Relaxed structures from a DFT study of N on O's site next to Si on Ga's site in Ga2O3 (C2/m)

They can include metastable forms and reference structures, such as a clean host or a free molecule. Learned potentials proposed many of the starting structures, and made any amorphous part.

A periodic cell (Ga67NO101Si), relaxed in r2SCAN:
170
Lattice="-3.3555 -4.5596 -11.2827 -1.3864 -12.1589 5.6413 -10.8701 6.0794 -5.6413" pbc="T T T"
Ga -13.532 1.519 -15.259
O -13.045 -4.566 -13.464
O -13.054 -1.519 -13.483
O -13.063 1.518 -13.488
Ga -10.182 -3.027 -12.944
Ga -10.183 0.027 -12.941
O -9.196 -1.501 -12.654
O -9.203 -4.556 -12.645
Ga -13.421 -6.078 -12.301
Ga -13.4 -3.035 -12.324
Ga -13.405 0.005 -12.327
O -5.396 -4.562 -11.653
O -11.515 -6.075 -11.57
O -11.517 -3.038 -11.634
O -11.517 0.003 -11.637
O -13.564 -7.576 -10.89
O -7.448 -6.084 -10.928
O -13.564 -4.577 -10.892
O -7.454 -3.042 -10.926
O -13.571 -1.526 -10.918
Ga -11.686 -10.639 -10.235
Ga -11.684 -7.6 -10.215
Ga -5.555 -6.085 -10.248
Ga -11.682 -4.552 -10.215
Ga -5.569 -3.046 -10.245
Ga -11.681 -1.511 -10.236
Ga -11.681 1.535 -10.231
O -9.783 -7.59 -9.898
O -3.649 -6.083 -9.906
O -9.781 -4.567 -9.895
O -9.773 -1.523 -9.906
O -9.766 1.516 -9.905
Ga -8.788 -9.115 -9.633
Ga -8.774 -6.079 -9.622
Ga -8.787 -3.045 -9.624
Ga -8.781 -0.004 -9.615
O -12.035 -12.151 -9.073
O -12.021 -9.107 -9.073
O -5.907 -7.607 -9.082
O -5.92 -4.568 -9.084
O -12.019 -3.044 -9.074
O -5.916 -1.524 -9.077
O -12.027 0.001 -9.073
O -12.012 3.066 -9.102
O -11.979 -6.075 -8.892
O -8.327 -12.145 -7.852
O -8.371 -9.086 -7.846
O -8.304 -6.077 -7.849
O -8.369 -3.07 -7.837
O -8.322 -0.015 -7.839
Ga -5.444 -10.646 -7.308
Ga -11.581 -9.075 -7.303
Ga -5.431 -7.608 -7.31
Si -11.596 -6.075 -7.266
Ga -5.443 -4.569 -7.313
Ga -11.579 -3.074 -7.302
Ga -5.424 -1.513 -7.302
Ga -11.562 -0.015 -7.297
Ga -11.566 3.041 -7.327
O -10.656 -7.445 -7.061
O -10.656 -4.706 -7.058
O -4.455 -12.168 -7.017
O -10.584 -10.596 -7.017
O -4.44 -9.131 -7.015
O -4.447 -6.085 -7.017
O -4.46 -3.051 -7.019
O -10.581 -1.555 -7.011
O -10.576 1.514 -7.015
O -10.573 4.56 -7.01
Ga -8.67 -13.673 -6.7
Ga -8.676 -10.626 -6.694
Ga -8.656 -7.576 -6.683
Ga -8.657 -4.579 -6.676
Ga -2.549 -3.037 -6.685
Ga -8.67 -1.53 -6.68
Ga -8.664 1.512 -6.68
N -12.836 -6.077 -6.091
O -6.786 -13.679 -6.015
O -6.792 -10.625 -6.013
O -12.901 -9.14 -6.012
O -6.774 -7.596 -6.009
O -6.774 -4.564 -6
O -6.778 -1.53 -6
O -6.773 1.51 -5.999
O -8.839 -12.152 -5.287
O -8.85 -9.093 -5.3
O -8.832 -6.077 -5.296
O -2.703 -4.566 -5.281
O -8.843 -3.059 -5.289
O -2.714 -1.546 -5.299
O -8.831 -0.008 -5.275
O -8.829 3.038 -5.276
Ga -13.039 -7.548 -4.675
Ga -6.961 -12.16 -4.599
Ga -6.953 -9.113 -4.602
Ga -6.933 -6.075 -4.595
Ga -6.938 -3.037 -4.593
Ga -6.937 -0.001 -4.589
Ga -6.942 3.04 -4.591
O -5.052 -15.211 -4.288
O -5.055 -12.155 -4.292
O -5.048 -9.103 -4.292
O -11.127 -7.605 -4.26
O -5.032 -6.076 -4.267
O -11.124 -4.546 -4.253
O -5.037 -3.039 -4.258
O -11.151 -1.515 -4.251
O -5.032 -0.003 -4.262
O -11.155 1.516 -4.255
Ga -4.079 -13.684 -3.994
Ga -4.076 -10.629 -3.993
Ga -10.161 -9.126 -3.962
Ga -4.042 -7.597 -3.977
Ga -10.16 -6.078 -3.969
Ga -4.038 -4.556 -3.98
Ga -4.026 -1.521 -3.991
Ga -10.158 0.001 -3.96
Ga -10.167 3.04 -3.975
Ga -10.154 -3.028 -3.95
O -7.303 -10.634 -3.441
O -7.309 -7.591 -3.445
O -7.304 -4.558 -3.439
O -7.308 -1.522 -3.423
O -7.299 1.521 -3.433
O -3.606 -13.711 -2.239
O -3.605 -10.602 -2.238
O -9.69 -9.128 -2.192
O -3.579 -7.595 -2.206
O -9.688 -6.08 -2.196
O -3.576 -4.559 -2.205
O -9.681 -3.027 -2.175
O -3.584 -1.522 -2.209
O -3.591 1.524 -2.21
Ga -6.816 -10.647 -1.664
Ga -6.843 -7.594 -1.669
Ga -6.836 -4.557 -1.664
Ga -6.84 -1.516 -1.644
O -5.808 -12.158 -1.386
O -5.852 -9.109 -1.384
O -5.843 -6.077 -1.381
O -11.956 -4.558 -1.37
O -5.848 -3.037 -1.365
Ga -3.845 -12.157 -1.084
Ga -3.926 -3.039 -1.053
Ga -3.926 -0.001 -1.061
Ga -3.941 -9.119 -1.044
Ga -10.055 -7.602 -1.042
Ga -3.928 -6.081 -1.048
Ga -10.051 -4.562 -1.04
O -2.03 -9.094 -0.371
O -8.169 -7.596 -0.354
O -2.032 -6.079 -0.356
O -8.166 -4.554 -0.35
O -2.031 -3.042 -0.368
O -4.102 -10.611 0.34
O -4.094 -7.592 0.354
O -10.219 -6.07 0.368
O -4.093 -4.557 0.356
Ga -2.168 -10.686 0.965
Ga -2.197 -7.613 1.046
Ga -2.195 -4.566 1.038
O -6.424 -9.118 1.378
O -6.421 -6.076 1.371
Ga -5.416 -10.639 1.646
Ga -5.43 -7.599 1.654
O -2.556 -12.156 2.198
O -2.536 -9.143 2.177
O -2.559 -6.083 2.203
Ga -2.085 -12.159 3.962
Ga -2.094 -9.131 3.952
